Relaxed structures: MgAt2

In MgAt2, a fraction x of the Mg atoms was replaced by Cd. Every composition used one cell of 12 atoms with 4 of these sites, and the atoms and the lattice relaxed.

MgAt2 (P42/nmc), relaxed in r2SCAN+D4 (VASP):
{"group": "P4_2/nmc", "origin": 2, "cell": {"a": 4.443, "c": 13.383}, "sites": [["At", "4d", 0.25, 0.25, 0.3825], ["Mg", "2a", 0.25, 0.75, 0.25]]}

Mg3CdAt8 (I-42m), relaxed in rVV10 (our DFT code):
{"group": "I-42m", "cell": {"a": 6.323, "c": 26.097}, "sites": [["At", "8i", 0.2446, 0.2446, 0.5709], ["At", "8i", 0.249, 0.249, 0.8191], ["Cd", "2a", 0, 0, 0], ["Mg", "2b", 0, 0, 0.5], ["Mg", "4d", 0, 0.5, 0.25]]}

Mg3CdAt8 (I-42m), relaxed in r2SCAN+D3(BJ) (our DFT code):
{"group": "I-42m", "cell": {"a": 6.284, "c": 26.516}, "sites": [["At", "8i", 0.2456, 0.2456, 0.5683], ["At", "8i", 0.2496, 0.2496, 0.8167], ["Cd", "2a", 0, 0, 0], ["Mg", "2b", 0, 0, 0.5], ["Mg", "4d", 0, 0.5, 0.25]]}

Mg3CdAt8 (I-42m), relaxed in LDA (CP2K):
{"group": "I-42m", "cell": {"a": 6.201, "c": 25.72}, "sites": [["At", "8i", 0.2469, 0.2469, 0.5712], ["At", "8i", 0.2497, 0.2497, 0.8203], ["Cd", "2a", 0, 0, 0], ["Mg", "2b", 0, 0, 0.5], ["Mg", "4d", 0, 0.5, 0.25]]}

MgCdAt4 (I41/a), relaxed in rVV10 (our DFT code):
{"group": "I4_1/a", "origin": 2, "cell": {"a": 6.346, "c": 26.022}, "sites": [["At", "16f", 0.2437, 0.0043, 0.6958], ["Cd", "4a", 0, 0.25, 0.125], ["Mg", "4b", 0, 0.25, 0.625]]}

MgCdAt4 (I41/a), relaxed in r2SCAN+D3(BJ) (our DFT code):
{"group": "I4_1/a", "origin": 2, "cell": {"a": 6.301, "c": 26.477}, "sites": [["At", "16f", 0.2451, 0.004, 0.6932], ["Cd", "4a", 0, 0.25, 0.125], ["Mg", "4b", 0, 0.25, 0.625]]}

MgCdAt4 (I41/a), relaxed in r2SCAN+D4 (VASP):
{"group": "I4_1/a", "origin": 2, "cell": {"a": 6.315, "c": 26.625}, "sites": [["At", "16f", 0.2449, 0.0043, 0.6928], ["Cd", "4a", 0, 0.25, 0.125], ["Mg", "4b", 0, 0.25, 0.625]]}

MgCdAt4 (I41/a), relaxed in LDA (CP2K):
{"group": "I4_1/a", "origin": 2, "cell": {"a": 6.212, "c": 25.669}, "sites": [["At", "16f", 0.2467, 0.0029, 0.6963], ["Cd", "4a", 0, 0.25, 0.125], ["Mg", "4b", 0, 0.25, 0.625]]}

MgCd3At8 (I-42m), relaxed in rVV10 (our DFT code):
{"group": "I-42m", "cell": {"a": 6.378, "c": 25.894}, "sites": [["At", "8i", 0.2447, 0.2447, 0.4291], ["At", "8i", 0.2489, 0.2489, 0.1775], ["Cd", "2a", 0, 0, 0], ["Cd", "4d", 0, 0.5, 0.25], ["Mg", "2b", 0, 0, 0.5]]}

MgCd3At8 (I-42m), relaxed in r2SCAN+D3(BJ) (our DFT code):
{"group": "I-42m", "cell": {"a": 6.325, "c": 26.388}, "sites": [["At", "8i", 0.2456, 0.2456, 0.4318], ["At", "8i", 0.2495, 0.2495, 0.1804], ["Cd", "2a", 0, 0, 0], ["Cd", "4d", 0, 0.5, 0.25], ["Mg", "2b", 0, 0, 0.5]]}

MgCd3At8 (I-42m), relaxed in LDA (CP2K):
{"group": "I-42m", "cell": {"a": 6.247, "c": 25.466}, "sites": [["At", "8i", 0.247, 0.247, 0.4285], ["At", "8i", 0.2499, 0.2499, 0.1778], ["Cd", "2a", 0, 0, 0], ["Cd", "4d", 0, 0.5, 0.25], ["Mg", "2b", 0, 0, 0.5]]}

CdAt2 (P42/nmc), relaxed in r2SCAN+D4 (VASP):
{"group": "P4_2/nmc", "origin": 2, "cell": {"a": 4.501, "c": 13.182}, "sites": [["At", "4d", 0.25, 0.25, 0.3888], ["Cd", "2a", 0.25, 0.75, 0.25]]}
